Relaxed structures from a DFT study of an O vacancy near the interface of amorphous HfO2 on amorphous In3GaZn2O8

They can include metastable forms and reference structures, such as a clean host or a free molecule. Learned potentials proposed many of the starting structures, and made any amorphous part.

A periodic cell (Ga20Hf80In60O319Zn40, charge +1, net moment 1 μB), relaxed in HSE06:
519
Lattice="11 11 0 -11 11 0 0 0 26.6804" pbc="T T T"
O 4.339 5.793 0.329
In 1.722 9.247 0.266
O 4.347 16.81 0.33
In 1.719 20.262 0.26
O 5.058 11.035 0.526
O -5.983 11.059 0.569
O -7.519 8.318 0.738
O 3.484 8.3 0.716
Ga 0.84 15.081 0.745
Ga 0.83 4.084 0.772
O -0.49 5.402 0.929
O -0.48 16.404 0.91
In -1.364 1.834 0.96
In -1.349 12.831 0.953
O 0.422 7.783 1.117
Zn 5.08 12.893 1.103
O 0.414 18.796 1.112
Zn -5.964 12.903 1.176
O -3.959 5.329 1.435
Zn -4.096 7.42 1.435
Zn 6.908 7.404 1.421
O -3.961 16.326 1.422
O -3.585 9.686 1.48
O 7.435 9.685 1.472
O -2.138 7.373 1.573
O -2.137 18.366 1.562
In -1.39 9.412 1.797
In -1.389 20.409 1.785
O 0.615 2.599 1.937
O 0.7 10.219 1.894
In 1.911 11.946 1.922
O 0.616 13.592 1.903
O 0.707 21.216 1.905
O 1.944 5.072 1.986
In 4.855 9.533 1.959
In -6.168 9.551 1.992
In -9.099 11.946 2.004
O 1.951 16.072 1.953
In 3.661 6.55 2.104
In 3.664 17.546 2.112
Zn -3.787 11.441 2.284
Zn 7.219 11.423 2.308
In -2.095 16.279 2.341
In -2.096 5.282 2.365
Ga 0.734 6.472 2.414
O 3.57 13.158 2.426
Zn 5.944 15.144 2.437
Zn -5.049 15.156 2.448
Ga 0.734 17.459 2.385
O -1.762 11.421 2.474
O 9.245 11.423 2.486
O -4.517 13.319 2.482
O 6.457 13.298 2.51
O -7.427 13.127 2.587
O -1.815 3.219 2.777
O 5.381 7.643 2.756
O -5.625 7.656 2.768
O -1.806 14.222 2.759
O 3.112 10.418 2.921
O -7.9 10.418 3.03
Zn 3.034 14.83 3.249
Zn 3.03 3.858 3.28
O 2.121 7.374 3.272
O 2.111 18.356 3.268
O 4.612 5.06 3.439
O 4.612 16.053 3.435
O 5.765 10.72 3.551
O -5.263 10.765 3.562
O -0.507 16.988 3.643
O -0.506 5.996 3.669
In 1.523 9.267 3.694
In 1.487 20.233 3.694
Zn 4.206 11.859 3.842
O -0.748 9.112 3.886
O -0.768 20.108 3.882
In 0.024 3.335 4.017
Zn -6.845 11.811 4.009
Zn -3.218 13.453 3.955
Zn 7.774 13.453 3.971
In 0.011 14.353 3.99
O -3.104 5.648 4.248
O -3.107 16.65 4.229
O 0.716 1.244 4.308
O 0.646 12.284 4.309
In -1.077 11.128 4.523
In 9.934 11.132 4.522
In -1.794 18.396 4.641
In -5.246 6.604 4.666
In 5.749 6.598 4.661
In -1.789 7.414 4.666
O 1.858 14.979 4.737
O 1.873 3.955 4.789
O -3.744 8.131 4.865
O 7.254 8.111 4.869
O -3 11.698 4.925
O 7.999 11.688 4.944
In 6.614 9.949 5.323
In -4.411 9.976 5.302
O 3.452 12.309 5.504
O -1.201 3.664 5.63
O -3.913 14.14 5.643
O -1.182 14.722 5.625
O 3.806 6.91 5.675
O -9.216 9.291 5.745
O 1.83 9.304 5.746
O 7.056 14.107 5.68
O 3.793 17.888 5.658
Ga -2.912 4.66 5.848
Ga -2.906 15.678 5.841
In 2.58 5.274 6.224
In 1.513 12.094 6.246
In 2.585 16.24 6.2
O -4.69 5.529 6.347
O -6.315 9.662 6.283
O 4.725 9.704 6.331
In -9.411 11.974 6.252
O -4.701 16.518 6.337
Ga -7.709 8.444 6.489
Ga 3.331 8.47 6.517
O -0.362 11.003 6.524
O 10.626 11.002 6.519
O -1.145 18.869 6.541
O -1.113 7.899 6.556
Zn -5.529 14.559 6.814
Ga 4.24 11.402 6.909
In 7.597 12.432 6.948
O -5.569 12.513 6.899
In -3.456 12.457 6.923
Zn 5.496 14.605 6.864
Zn 0.298 9.15 6.973
Zn 0.238 20.13 6.953
O -3.588 10.385 7.17
O 7.417 10.366 7.208
O 5.544 12.577 7.393
O 3.814 4.239 7.469
O -2.189 5.272 7.456
O 0.998 5.483 7.492
Ga -6.468 11.064 7.506
O 3.82 15.257 7.486
O -2.226 16.265 7.486
O 0.996 16.483 7.457
In -0.435 14.941 7.64
In -0.427 3.923 7.653
O 0.839 2.176 7.886
Ga -1.847 6.998 7.936
O -8.26 11.228 7.861
O 2.723 11.274 7.914
O 0.834 13.222 7.913
Ga -1.879 18.001 7.939
O -1.944 13.289 8.025
O -1.938 2.303 8.058
Zn -4.656 6.05 8.166
Zn -4.652 17.008 8.157
O 2.758 19.088 8.227
O 2.806 8.09 8.25
In -0.71 11.572 8.544
In 10.259 11.569 8.55
O -3.458 7.528 8.734
O 7.514 7.523 8.737
O -4.692 15.005 8.771
O 6.317 15.088 8.799
O 0.386 20.729 8.845
O 0.469 9.747 8.862
Zn 1.445 17.675 8.945
Zn 1.455 6.699 8.977
In -3.908 9.634 9.036
In 6.994 9.622 9.073
O -5.914 10.458 9.177
O -0.609 7.001 9.302
Zn -8.885 12.892 9.31
O -0.607 17.996 9.285
Zn 5.404 12.313 9.404
Zn 2.121 12.905 9.352
In 4.285 4.419 9.507
In -8.556 9.702 9.547
In 2.604 9.771 9.518
In 4.289 15.454 9.529
O 5.007 10.38 9.577
In -2.997 3.364 9.741
O -1.955 10.025 9.739
O 8.978 10.028 9.744
O -3.669 12.233 9.679
O 7.268 12.286 9.716
In -2.964 14.356 9.699
O -0.981 4.217 9.788
O -5.751 6.408 9.83
O 5.26 6.36 9.813
O -7.032 13.401 9.848
O -0.957 15.206 9.778
Zn -5.505 12.301 9.911
O 3.97 13.448 9.884
O 2.651 5.625 10.23
O 2.627 16.638 10.227
Ga -0.498 8.783 10.256
Ga -0.58 19.776 10.254
O -0.627 1.181 10.509
O -0.565 12.18 10.504
O 1.299 8.004 10.713
O -8.763 11.414 10.703
O 2.318 11.425 10.744
O 1.305 19.055 10.708
Ga -1.224 5.889 10.779
Ga -1.216 16.87 10.764
In -4.015 7.05 10.967
In 6.981 7.013 10.972
In 3.771 7.151 11.101
O -4.436 9.084 11.05
O -3.004 16.231 11.137
In 3.746 18.149 11.126
O 1.618 2.953 11.151
O -3.013 5.259 11.161
O 6.611 9.027 11.154
In -2.447 11.564 11.246
In 8.464 11.581 11.241
O 1.642 13.938 11.19
O -1.883 7.657 11.331
O -1.867 18.627 11.318
O -7.394 9.148 11.392
O 3.555 9.111 11.522
Ga 5.144 10.104 11.542
In -0.418 3.009 11.575
In -0.397 14.006 11.575
Ga -5.837 10.029 11.731
O -2.499 13.681 11.738
O -2.508 2.699 11.773
Zn -10.321 11.352 11.824
Zn 0.763 11.37 11.85
In -7.57 12.909 11.904
In 3.561 12.91 11.917
O -5.667 11.858 11.994
O 4.008 4.023 12.098
In 2.005 4.776 12.086
O -0.213 9.676 12.084
O 4.04 15.076 12.097
In 2.02 15.763 12.094
O -0.256 20.657 12.076
O -0.146 5.217 12.162
O 5.413 11.864 12.217
O -0.14 16.214 12.155
O 5.382 6.709 12.528
O -5.597 6.778 12.548
In 1.323 8.306 12.778
In 1.252 19.289 12.788
Zn -2.966 4.203 12.908
Zn -2.97 15.18 12.886
O -3.01 10.683 12.998
O 8.026 10.684 13.016
In -1.872 8.787 13.092
O 2.593 17.597 13.116
In -1.938 19.779 13.068
O -0.177 1.499 13.156
O 2.58 6.566 13.164
O -0.187 12.494 13.158
Ga 4.947 5.056 13.254
Ga 4.963 16.11 13.265
O -8.392 11.993 13.571
O 2.618 12.002 13.559
O 5.189 9.841 13.663
O -5.798 9.877 13.668
O -4.626 15.059 13.776
O 6.379 15.116 13.802
O 1.223 3.913 13.935
O -0.305 7.477 13.852
O 1.224 14.92 13.937
O -0.352 18.464 13.852
Zn -5.131 8.018 14.033
Zn 5.837 8.023 13.963
O 7.696 7.716 14.093
O -3.269 7.786 14.142
Hf 6.35 11.404 14.211
Zn 3.367 10.362 14.336
Hf -4.59 11.413 14.298
O -1.81 4.594 14.417
Hf -0.03 5.567 14.368
Zn -7.664 10.379 14.373
O -1.818 15.557 14.402
Hf -0.056 16.552 14.356
O 2.238 8.756 14.637
O 2.23 19.765 14.601
Hf 1.179 2.026 14.694
Zn -1.18 11.726 14.738
Zn 9.79 11.72 14.707
Hf 1.201 13.027 14.68
O 4.32 5.285 14.997
O 4.312 16.328 15
O -5.785 12.903 15.075
O 5.215 12.929 15.095
Hf 3.124 6.984 15.335
Hf 3.109 18.009 15.337
O -10.502 10.947 15.401
O 0.513 10.944 15.396
O -2.892 11.401 15.415
O 8.072 11.454 15.385
Zn -2.7 6.728 15.591
Zn -2.718 17.725 15.576
O -0.56 2.438 15.665
O -6.131 8.006 15.685
O 4.885 7.962 15.671
O -0.547 13.435 15.669
O 1.484 5.89 15.816
Hf -5.173 14.899 15.761
Hf 5.82 14.907 15.775
O 1.467 16.909 15.782
O -0.989 5.952 16.249
O -5.127 10.758 16.182
O 5.858 10.761 16.178
O -8.532 13.372 16.232
O 2.465 13.378 16.226
O -1.007 16.938 16.235
O -7.881 10.71 16.313
O 3.127 10.715 16.291
Hf -1.747 3.869 16.439
O -4.05 5.461 16.389
O -3.511 13.778 16.361
O 7.481 13.816 16.387
Hf -1.749 14.857 16.436
O -4.04 16.434 16.382
Hf -9.646 9.738 16.714
Hf 1.385 9.733 16.693
Hf 4.346 12.217 16.846
Hf -6.662 12.219 16.858
O -3.359 7.94 17.086
O 7.639 7.934 17.068
O 2.465 7.823 17.24
Hf -5.187 8.927 17.229
Hf 5.806 8.93 17.195
O 2.438 18.832 17.214
Hf 7.788 11.925 17.316
O -6.314 14.374 17.328
O 4.658 14.399 17.338
O -0.206 8.293 17.391
Hf -3.199 11.923 17.352
O -0.22 19.289 17.386
O 0.136 4.116 17.597
Hf 0.651 6.421 17.64
O 0.143 15.122 17.589
Hf 0.639 17.411 17.619
O -1.52 10.696 17.688
O 9.472 10.696 17.677
Hf 2.007 3.32 17.912
Hf 2.028 14.324 17.907
O -1.756 2.092 18.247
O -2.359 4.669 18.216
O -1.753 13.093 18.249
O -2.361 15.66 18.212
O -5.052 12.271 18.329
O 5.948 12.277 18.321
Hf -3.908 6.024 18.36
O -5.691 7.398 18.448
O 5.313 7.391 18.432
Hf -1.95 8.816 18.361
Hf -3.914 17.025 18.351
Hf -1.966 19.818 18.355
O -6.493 9.904 18.54
O 4.501 9.895 18.527
O -3.775 10.037 18.531
O 7.219 10.028 18.514
O -9.718 10.683 18.491
O 1.298 10.68 18.482
O 2.188 5.181 18.71
O -7.635 12.898 18.682
O 3.368 12.894 18.678
O 2.182 16.2 18.693
O 0.897 2.147 19.132
O 0.903 13.15 19.12
Hf -0.522 0.581 19.245
Hf -0.499 11.579 19.241
O -5.019 15.811 19.323
O 5.981 15.813 19.324
Hf -0.945 3.693 19.441
Hf 3.646 8.155 19.424
Hf -0.934 14.697 19.435
O -0.299 5.894 19.505
O -2.645 7.199 19.51
Hf -7.347 8.171 19.459
Hf -5.755 14.002 19.457
Hf 5.247 14.001 19.454
O -0.301 16.903 19.497
O -2.653 18.194 19.502
O 1.534 7.737 19.761
O 1.547 18.756 19.772
O -0.971 9.5 20.01
Hf -5.104 10.715 20.045
Hf 5.899 10.7 20.029
O -0.978 20.501 20.004
Hf -8.507 11.705 20.11
Hf 2.509 11.69 20.097
O -4.171 13.444 20.517
O 6.833 13.454 20.516
Hf 1.543 5.793 20.639
Hf 1.545 16.805 20.63
O -1.169 1.965 20.71
O -2.284 4.52 20.729
O 3.644 6.555 20.663
O -6.486 12.048 20.736
O 4.526 12.044 20.725
O -1.155 12.962 20.704
O -2.278 15.512 20.727
O 3.649 17.552 20.662
O 2.731 9.733 20.757
O -8.276 9.754 20.773
O -5.937 9.038 20.924
O 5.075 9.028 20.908
O 0.486 4.011 21.041
O -10.367 11.21 21.014
O 0.649 11.203 21.006
O 0.499 15.015 21.026
Hf -1.683 6.354 21.148
Hf -1.687 17.353 21.142
Hf 0.724 9.088 21.2
O -6.689 14.696 21.163
O 4.316 14.699 21.163
Hf 0.714 20.097 21.204
O -3.679 10.639 21.392
O 7.326 10.635 21.377
O -8.7 12.947 21.734
O 2.313 12.943 21.717
O 0.124 6.996 21.882
O 0.12 17.999 21.875
Hf -3.503 14.498 22.002
Hf 7.495 14.502 22.002
Hf 0.314 2.168 22.097
O -2.941 7.616 22.106
Hf 0.332 13.168 22.081
O -2.942 18.616 22.105
Hf 4.401 5.499 22.247
Hf 4.402 16.501 22.251
O -4.58 5.225 22.399
O -4.58 16.215 22.396
O 2.265 5.644 22.54
O 2.264 16.65 22.533
Hf -7.1 9.171 22.634
Hf 3.913 9.151 22.611
Hf -2.771 9.529 22.667
Hf 8.219 9.531 22.667
Hf -6.842 13.163 22.673
Hf 4.166 13.159 22.661
O 1.977 8.572 22.83
O -0.757 9.412 22.801
O 1.969 19.581 22.836
O -0.766 20.414 22.801
O -2.128 5.37 23.081
O 4.222 11.047 23.121
O -6.781 11.063 23.147
O -2.133 16.365 23.071
O -2.091 2.63 23.279
O -6.209 7.4 23.287
O 4.809 7.38 23.276
O -4.798 13.366 23.266
O 6.204 13.373 23.262
O -2.1 13.627 23.282
O 4.043 15.057 23.649
O 0.606 0.695 23.734
O 4.046 4.057 23.652
O 0.607 11.695 23.717
O 0.431 3.265 23.835
Hf -3.717 6.595 23.81
Hf 1.359 6.876 23.828
O 0.429 14.267 23.815
Hf -3.723 17.592 23.806
Hf 1.36 17.876 23.824
O -2.371 10.918 24.248
O 8.625 10.924 24.245
O -3.695 8.653 24.268
O 7.291 8.654 24.266
Hf -1.275 4.229 24.562
O -7.787 12.846 24.584
O 3.217 12.829 24.559
Hf -1.281 15.229 24.557
Hf -0.471 10.264 24.69
Hf -3.451 12.705 24.677
Hf 7.549 12.712 24.674
Hf -0.481 21.263 24.692
O 3.764 9.214 24.846
O -0.054 5.924 24.918
O -7.256 9.235 24.872
O 6.147 11.209 24.94
O -0.054 16.923 24.906
O -5.235 5.824 25.004
O 5.771 5.814 25.01
O 2.821 6.321 25.045
O -4.856 11.203 24.971
O 2.821 17.327 25.047
O 0.601 8.521 25.242
O 0.596 19.522 25.242
Hf 1.174 1.912 25.282
Hf -6.865 11.15 25.302
Hf 4.139 11.129 25.267
Hf 1.18 12.919 25.254
O -2.959 3.519 25.483
O -2.567 6.248 25.488
O -2.967 14.514 25.483
O -2.562 17.248 25.474
Hf 3.844 4.351 25.619
Hf -6.499 7.42 25.6
Hf 4.505 7.405 25.593
Hf 3.86 15.367 25.615
Hf -3.681 9.901 26.08
Hf 7.304 9.909 26.077
O -0.15 0.579 26.201
O -0.403 3.132 26.226
O -1.684 9.165 26.225
O -0.134 11.588 26.188
O -0.4 14.136 26.205
O -1.695 20.164 26.215
O 2.159 3.53 26.298
Zn -4.224 4.71 26.311
O 2.172 14.528 26.27
Zn -4.249 15.679 26.314
Hf -0.96 7.123 26.373
O 5.273 14.221 26.422
Hf -0.96 18.126 26.359
O -4.939 8.319 26.55
O -8.619 11.328 26.543
O 2.391 11.3 26.505
O -5.762 14.204 26.457
O 6.056 8.319 26.557
O -3.025 11.967 26.626
O 7.962 11.976 26.627
